Relaxed structures: Re(0001) on ZrC(001) (rock salt structure)

The metal film is strained to fit the substrate, and the learned potential PET-MAD placed it. DFT then relaxed the substrate's upper half and the film's two nearest planes, with the rest of the film rigid.

The substrate's slab alone (32 C and 32 Zr atoms), relaxed in r2SCAN+rVV10:
64
Lattice="3.3255 3.3255 0 -13.3021 13.3021 0 0 0 27.2487" pbc="T T F"
C 0 3.325 5.5
C 3.326 3.325 5.5
C -3.325 6.65 5.5
C -6.651 6.65 5.5
C 0 6.65 5.5
C -9.976 9.976 5.5
C -6.651 9.976 5.5
C -9.976 13.301 5.5
Zr -1.663 1.663 5.564
Zr 1.663 1.663 5.564
Zr -4.988 4.988 5.564
Zr -1.663 4.988 5.564
Zr -8.314 8.314 5.564
Zr -4.988 8.314 5.564
Zr -11.639 11.639 5.564
Zr -8.314 11.639 5.564
Zr 0 0 7.835
C -1.663 1.663 7.835
C 1.663 1.663 7.835
Zr -3.325 3.325 7.835
Zr 0 3.325 7.835
C -4.988 4.988 7.835
C -1.663 4.988 7.835
Zr -6.651 6.651 7.835
Zr -3.325 6.651 7.835
C -8.314 8.314 7.835
C -4.988 8.314 7.835
Zr -9.977 9.977 7.835
Zr -6.651 9.977 7.835
C -11.639 11.639 7.835
C -8.314 11.639 7.835
Zr -9.977 13.302 7.835
C 0 0 10.193
Zr -1.663 1.663 10.165
Zr 1.663 1.663 10.165
C -3.325 3.325 10.193
C 0 3.326 10.193
Zr -4.988 4.988 10.165
Zr -1.663 4.988 10.165
C -6.651 6.651 10.193
C -3.325 6.651 10.193
Zr -8.314 8.314 10.165
Zr -4.988 8.314 10.165
C -9.976 9.976 10.193
C -6.651 9.976 10.193
Zr -11.639 11.639 10.165
Zr -8.314 11.639 10.165
C -9.976 13.302 10.193
Zr 0 0 12.448
Zr -3.326 3.326 12.448
Zr 0 3.326 12.448
Zr -6.651 6.651 12.448
Zr -3.326 6.651 12.448
Zr -9.977 9.977 12.448
Zr -6.651 9.977 12.448
Zr -9.977 13.302 12.448
C -1.663 1.663 12.506
C 1.663 1.663 12.507
C -4.988 4.989 12.506
C -1.663 4.989 12.507
C -8.314 8.314 12.506
C -4.988 8.314 12.506
C -11.639 11.64 12.506
C -8.314 11.64 12.506

The strained film alone (56 Re atoms), relaxed in r2SCAN+rVV10:
56
Lattice="3.3255 3.3255 0 -13.3021 13.3021 0 0 0 27.2487" pbc="T T F"
Re 1.558 1.631 14.82
Re -0.342 3.531 14.82
Re 2.271 4.244 14.82
Re -2.242 5.431 14.82
Re 0.371 6.144 14.82
Re -4.143 7.332 14.82
Re -1.53 8.044 14.82
Re -6.043 9.232 14.82
Re -3.43 9.944 14.82
Re -7.943 11.132 14.82
Re -5.33 11.845 14.82
Re -9.843 13.032 14.82
Re -7.23 13.745 14.82
Re -9.131 15.645 14.82
Re 0.448 0.521 16.944
Re -1.452 2.421 16.944
Re 1.161 3.134 16.944
Re -3.352 4.322 16.944
Re -0.739 5.034 16.944
Re -5.253 6.222 16.944
Re -2.64 6.935 16.944
Re -7.153 8.122 16.944
Re -4.54 8.835 16.944
Re -9.053 10.023 16.944
Re -6.44 10.735 16.944
Re -10.954 11.923 16.944
Re -8.341 12.635 16.944
Re -10.241 14.536 16.944
Re 1.568 1.641 19.267
Re -0.332 3.541 19.267
Re 2.281 4.254 19.267
Re -2.232 5.442 19.267
Re 0.381 6.154 19.267
Re -4.133 7.342 19.267
Re -1.52 8.055 19.267
Re -6.033 9.242 19.267
Re -3.42 9.955 19.267
Re -7.933 11.143 19.267
Re -5.32 11.855 19.267
Re -9.834 13.043 19.267
Re -7.221 13.756 19.267
Re -9.121 15.656 19.267
Re 0.46 0.532 21.492
Re -1.441 2.433 21.492
Re 1.172 3.145 21.492
Re -3.341 4.333 21.492
Re -0.728 5.046 21.492
Re -5.241 6.233 21.492
Re -2.628 6.946 21.492
Re -7.142 8.134 21.492
Re -4.529 8.846 21.492
Re -9.042 10.034 21.492
Re -6.429 10.747 21.492
Re -10.942 11.934 21.492
Re -8.329 12.647 21.492
Re -10.23 14.547 21.492
